Relaxed surfaces of Hf9In4N6 (P-3m1)

Miller indices refer to the conventional cell with roughly a = 3.2 Å, c = 33.2 Å. A slab's termination, or an adsorbate's site, needn't be the most stable one. Unless it was free, the lattice is the bulk crystal's, which may come from another functional.

A (0001) slab (Hf9In4N6), relaxed in RPBE:
19
Lattice="3.2445 0 0 -1.6222 2.8098 0 0 0 45.7269" pbc="T T F"
In 0 0 7.446
Hf 1.622 0.937 9.982
N 0 1.873 11.33
Hf 0 0 12.633
N 1.622 0.937 13.924
Hf 0 1.873 15.246
In 0 0 17.746
Hf 0 1.873 20.242
N 1.622 0.937 21.561
Hf 0 0 22.863
N 0 1.873 24.166
Hf 1.622 0.937 25.485
In 0 0 27.981
Hf 1.622 0.937 30.481
N 0 1.873 31.803
Hf 0 0 33.094
N 1.622 0.937 34.397
Hf 0 1.873 35.745
In 0 0 38.281

A (0001) slab with H added as an adsorbate (HHf36In16N24), relaxed in RPBE with the first 40 atoms held:
77
Lattice="6.489 0 0 -3.2445 5.6196 0 0 0 45.7269" pbc="T T F"
In 0 0 6.196
In 3.244 0 6.196
In -1.622 2.81 6.196
In 1.622 2.81 6.196
Hf 1.622 0.937 8.732
Hf 4.867 0.937 8.732
Hf 0 3.746 8.732
Hf 3.244 3.746 8.732
N 0 1.873 10.08
N 3.244 1.873 10.08
N -1.622 4.683 10.08
N 1.622 4.683 10.08
Hf 0 0 11.383
Hf 3.244 0 11.383
Hf -1.622 2.81 11.383
Hf 1.622 2.81 11.383
N 1.622 0.937 12.674
N 4.867 0.937 12.674
N 0 3.746 12.674
N 3.244 3.746 12.674
Hf 0 1.873 13.996
Hf 3.244 1.873 13.996
Hf -1.622 4.683 13.996
Hf 1.622 4.683 13.996
In 0 0 16.496
In 3.244 0 16.496
In -1.622 2.81 16.496
In 1.622 2.81 16.496
Hf 0 1.873 18.992
Hf 3.244 1.873 18.992
Hf -1.622 4.683 18.992
Hf 1.622 4.683 18.992
N 1.622 0.937 20.311
N 4.867 0.937 20.311
N 0 3.746 20.311
N 3.244 3.746 20.311
Hf 0 0 21.613
Hf 3.244 0 21.613
Hf -1.622 2.81 21.613
Hf 1.622 2.81 21.613
N 0 1.873 22.917
N 3.244 1.873 22.917
N -1.622 4.683 22.917
N 1.622 4.683 22.917
Hf 1.623 0.937 24.227
Hf 4.866 0.937 24.227
Hf 0 3.746 24.224
Hf 3.244 3.746 24.227
In 0 0 26.718
In 3.244 0 26.717
In -1.623 2.81 26.717
In 1.623 2.81 26.717
Hf 1.624 0.938 29.209
Hf 4.865 0.938 29.209
Hf 0 3.746 29.216
Hf 3.244 3.744 29.209
N 0 1.871 30.522
N 3.244 1.873 30.523
N -1.624 4.684 30.522
N 1.624 4.684 30.522
Hf 0 0 31.821
Hf -1.621 2.811 31.82
Hf 1.621 2.811 31.82
Hf 0 5.618 31.82
N 1.624 0.938 33.122
N 4.865 0.938 33.122
N 0 3.746 33.133
N 3.244 3.744 33.122
Hf 3.244 1.873 34.429
Hf 0 1.864 34.454
Hf -1.63 4.688 34.454
Hf 1.63 4.688 34.454
In -1.592 2.827 36.921
In 1.592 2.827 36.921
In 0 5.585 36.921
In 0 0 37.047
H 0 0 38.798

A (0001) slab with H added as an adsorbate (HHf36In16N24), relaxed in RPBE with the first 40 atoms held:
77
Lattice="6.489 0 0 -3.2445 5.6196 0 0 0 45.7269" pbc="T T F"
In 0 0 6.196
In 3.244 0 6.196
In -1.622 2.81 6.196
In 1.622 2.81 6.196
Hf 1.622 0.937 8.732
Hf 4.867 0.937 8.732
Hf 0 3.746 8.732
Hf 3.244 3.746 8.732
N 0 1.873 10.08
N 3.244 1.873 10.08
N -1.622 4.683 10.08
N 1.622 4.683 10.08
Hf 0 0 11.383
Hf 3.244 0 11.383
Hf -1.622 2.81 11.383
Hf 1.622 2.81 11.383
N 1.622 0.937 12.674
N 4.867 0.937 12.674
N 0 3.746 12.674
N 3.244 3.746 12.674
Hf 0 1.873 13.996
Hf 3.244 1.873 13.996
Hf -1.622 4.683 13.996
Hf 1.622 4.683 13.996
In 0 0 16.496
In 3.244 0 16.496
In -1.622 2.81 16.496
In 1.622 2.81 16.496
Hf 0 1.873 18.992
Hf 3.244 1.873 18.992
Hf -1.622 4.683 18.992
Hf 1.622 4.683 18.992
N 1.622 0.937 20.311
N 4.867 0.937 20.311
N 0 3.746 20.311
N 3.244 3.746 20.311
Hf 0 0 21.613
Hf 3.244 0 21.613
Hf -1.622 2.81 21.613
Hf 1.622 2.81 21.613
N 0 1.873 22.918
N 3.244 1.873 22.917
N -1.623 4.683 22.917
N 1.622 4.683 22.917
Hf 1.622 0.935 24.227
Hf 4.866 0.936 24.227
Hf -0.001 3.747 24.227
Hf 3.243 3.746 24.229
In 3.244 0 26.72
In 6.488 0 26.719
In 1.621 2.809 26.718
In 4.866 2.809 26.719
Hf 1.622 0.937 29.217
Hf 4.868 0.937 29.217
Hf 0 3.746 29.217
Hf 3.243 3.746 29.21
N -0.002 1.872 30.527
N 3.242 1.872 30.526
N -1.624 4.682 30.527
N 1.62 4.682 30.526
Hf 1.618 2.808 31.827
Hf 4.861 2.811 31.817
Hf -0.003 5.618 31.834
Hf 3.243 5.614 31.817
N 1.619 0.942 33.131
N 4.857 0.931 33.126
N 0.003 3.741 33.131
N 3.247 3.748 33.129
Hf -0.022 1.86 34.433
Hf 3.241 1.894 34.466
Hf -1.604 4.694 34.46
Hf 1.638 4.67 34.466
In 3.274 0.017 36.947
In 1.459 2.716 36.96
In 4.784 2.819 37.03
In 3.211 5.543 37.03
H 3.85 4.096 38.321

A (0001) slab with H added as an adsorbate (HHf36In16N24), relaxed in RPBE with the first 40 atoms held:
77
Lattice="6.489 0 0 -3.2445 5.6196 0 0 0 45.7269" pbc="T T F"
In 0 0 6.196
In 3.244 0 6.196
In -1.622 2.81 6.196
In 1.622 2.81 6.196
Hf 1.622 0.937 8.732
Hf 4.867 0.937 8.732
Hf 0 3.746 8.732
Hf 3.244 3.746 8.732
N 0 1.873 10.08
N 3.244 1.873 10.08
N -1.622 4.683 10.08
N 1.622 4.683 10.08
Hf 0 0 11.383
Hf 3.244 0 11.383
Hf -1.622 2.81 11.383
Hf 1.622 2.81 11.383
N 1.622 0.937 12.674
N 4.867 0.937 12.674
N 0 3.746 12.674
N 3.244 3.746 12.674
Hf 0 1.873 13.996
Hf 3.244 1.873 13.996
Hf -1.622 4.683 13.996
Hf 1.622 4.683 13.996
In 0 0 16.496
In 3.244 0 16.496
In -1.622 2.81 16.496
In 1.622 2.81 16.496
Hf 0 1.873 18.992
Hf 3.244 1.873 18.992
Hf -1.622 4.683 18.992
Hf 1.622 4.683 18.992
N 1.622 0.937 20.311
N 4.867 0.937 20.311
N 0 3.746 20.311
N 3.244 3.746 20.311
Hf 0 0 21.613
Hf 3.244 0 21.613
Hf -1.622 2.81 21.613
Hf 1.622 2.81 21.613
N 0 1.873 22.918
N 3.245 1.873 22.918
N -1.622 4.683 22.918
N 1.622 4.683 22.918
Hf 1.622 0.937 24.226
Hf 4.867 0.936 24.227
Hf 0 3.747 24.227
Hf 3.244 3.747 24.227
In 0 0 26.718
In 3.244 0 26.718
In -1.622 2.81 26.716
In 1.622 2.81 26.718
Hf 1.622 0.937 29.22
Hf 4.867 0.94 29.213
Hf -0.003 3.745 29.213
Hf 3.247 3.745 29.213
N 0 1.873 30.528
N 3.244 1.873 30.528
N -1.622 4.683 30.528
N 1.622 4.683 30.531
Hf -1.622 2.81 31.833
Hf 1.622 2.814 31.815
Hf 0.003 5.618 31.815
Hf 3.241 5.618 31.815
N 1.622 0.937 33.067
N 4.867 0.947 33.144
N -0.009 3.741 33.144
N 3.253 3.741 33.144
Hf 0.028 1.857 34.483
Hf 3.217 1.857 34.483
Hf -1.622 4.715 34.483
Hf 1.622 4.683 34.461
H 1.622 0.937 35.447
In -1.622 2.81 37.024
In 1.622 2.869 37.156
In 0.051 5.59 37.156
In 3.193 5.59 37.156
